Relaxed crystal structures

La2ZnTiO6 (P21/c), relaxed in PBE:
{"group": "P2_1/c", "cell": {"a": 5.592, "b": 5.713, "c": 9.711, "beta": 125.13}, "sites": [["La", "4e", 0.259, 0.0462, 0.7491], ["Zn", "2a", 0, 0, 0], ["Ti", "2d", 0.5, 0, 0.5], ["O", "4e", 0.1721, 0.0259, 0.2596], ["O", "4e", 0.262, 0.6967, 0.0445], ["O", "4e", 0.3525, 0.217, 0.0485]]}

ZnAl2O4 (Fd-3m), relaxed in PBE:
{"group": "Fd-3m", "origin": 2, "cell": {"a": 8.172}, "sites": [["Zn", "8a", 0.125, 0.125, 0.125], ["Al", "16d", 0.5, 0.5, 0.5], ["O", "32e", 0.2643, 0.2643, 0.2643]]}

Li2ZnSiO4 (Pmn21), relaxed in PBE:
{"group": "Pmn2_1", "cell": {"a": 6.131, "b": 5.441, "c": 5.011}, "sites": [["Li", "4b", 0.2486, 0.3324, 0.988], ["Zn", "2a", 0.5, 0.8416, 0.9903], ["Si", "2a", 0, 0.828, -0.0058], ["O", "4b", 0.2197, 0.6812, 0.885], ["O", "2a", 0, 0.1164, 0.888], ["O", "2a", 0.5, 0.1743, 0.8236]]}

ZnSiO3 (R-3), relaxed in PBE:
{"group": "R-3", "cell": {"a": 4.804, "c": 13.996}, "sites": [["Zn", "6c", 0, 0, 0.37], ["Si", "6c", 0, 0, 0.1608], ["O", "18f", 0.3245, 0.0401, 0.2381]]}

ZnB2O4 (I-4), relaxed in PBE:
{"group": "I-4", "cell": {"a": 4.241, "c": 6.649}, "sites": [["Zn", "2a", 0, 0, 0], ["B", "2b", 0, 0, 0.5], ["B", "2c", 0, 0.5, 0.25], ["O", "8g", 0.2495, 0.3506, 0.1258]]}

ZnB2O4 (Pc), relaxed in PBE:
{"group": "Pn", "cell": {"a": 4.47, "b": 4.538, "c": 5.961, "beta": 90.23}, "sites": [["Zn", "2a", 0.49, 0.1988, 0.125], ["B", "2a", -0.0014, 0.8015, 0.1273], ["B", "2a", -0.0041, 0.3054, 0.3788], ["O", "2a", 0.3253, 0.7856, 0.0789], ["O", "2a", 0.3233, 0.2785, 0.4259], ["O", "2a", 0.9222, 0.1191, 0.1809], ["O", "2a", 0.9226, 0.6176, 0.3272]]}

MgZnSi2O6 (C2/c), relaxed in PBE:
{"group": "C2/c", "cell": {"a": 9.867, "b": 9.25, "c": 5.358, "beta": 111.37}, "sites": [["Zn", "4e", 0, 0.2364, 0.25], ["Mg", "4e", 0, 0.8959, 0.25], ["Si", "8f", 0.302, 0.0849, 0.2731], ["O", "8f", 0.1228, 0.0837, 0.1492], ["O", "8f", 0.3809, 0.2405, 0.3723], ["O", "8f", 0.3556, 0.0232, 0.0358]]}

Li2ZnSiO4 (Pc), relaxed in PBE:
{"group": "Pn", "cell": {"a": 5.014, "b": 5.356, "c": 6.296, "beta": 90.27}, "sites": [["Li", "2a", 0.495, 0.1568, 0.125], ["Li", "2a", 0.4954, 0.6766, 0.3766], ["Zn", "2a", 0.9974, 0.3297, 0.3718], ["Si", "2a", 0.0011, 0.8266, 0.1251], ["O", "2a", 0.3306, 0.8203, 0.1249], ["O", "2a", 0.3933, 0.317, 0.4079], ["O", "2a", 0.8937, 0.1185, 0.1254], ["O", "2a", 0.8923, 0.6836, 0.3417]]}

ZnHf(BO3)2 (R-3), relaxed in PBE:
{"group": "R-3", "cell": {"a": 4.8, "c": 15.29}, "sites": [["Zn", "3a", 0, 0, 0], ["Hf", "3b", 0, 0, 0.5], ["B", "6c", 0, 0, 0.2505], ["O", "18f", 0.2844, -0.0084, 0.2491]]}

ZnZr(BO3)2 (R-3), relaxed in PBE:
{"group": "R-3", "cell": {"a": 4.807, "c": 15.351}, "sites": [["Zn", "3a", 0, 0, 0], ["Zr", "3b", 0, 0, 0.5], ["B", "6c", 0, 0, 0.2511], ["O", "18f", 0.2847, -0.0071, 0.2495]]}

ZnHf(BO3)2 (P-31c), relaxed in PBE:
{"group": "P-31c", "cell": {"a": 4.778, "c": 10.314}, "sites": [["Zn", "2b", 0, 0, 0], ["Hf", "2d", "2/3", "1/3", 0.25], ["B", "4f", "1/3", "2/3", 0.1198], ["O", "12i", 0.6173, 0.6553, 0.1246]]}

ZnHf(BO3)2 (R3), relaxed in PBE:
{"group": "R3", "cell": {"a": 4.785, "c": 30.992}, "sites": [["Zn", "3a", 0, 0, 0], ["Zn", "3a", 0, 0, 0.1668], ["Hf", "3a", "2/3", "1/3", 0.0838], ["Hf", "3a", "1/3", "2/3", 0.2497], ["B", "3a", "1/3", "2/3", 0.0419], ["B", "3a", "1/3", "2/3", 0.1274], ["B", "3a", "2/3", "1/3", 0.208], ["B", "3a", 0, 0, 0.2898], ["O", "9b", 0.6179, 0.6569, 0.0425], ["O", "9b", 0.0381, 0.6545, 0.1257], ["O", "9b", 0.9602, 0.3415, 0.2088], ["O", "9b", 0.7078, 0.9946, 0.2901]]}

ZnZr(BO3)2 (P-31c), relaxed in PBE:
{"group": "P-31c", "cell": {"a": 4.788, "c": 10.345}, "sites": [["Zn", "2b", 0, 0, 0], ["Zr", "2d", "2/3", "1/3", 0.25], ["B", "4f", "1/3", "2/3", 0.1191], ["O", "12i", 0.6171, 0.6562, 0.1239]]}
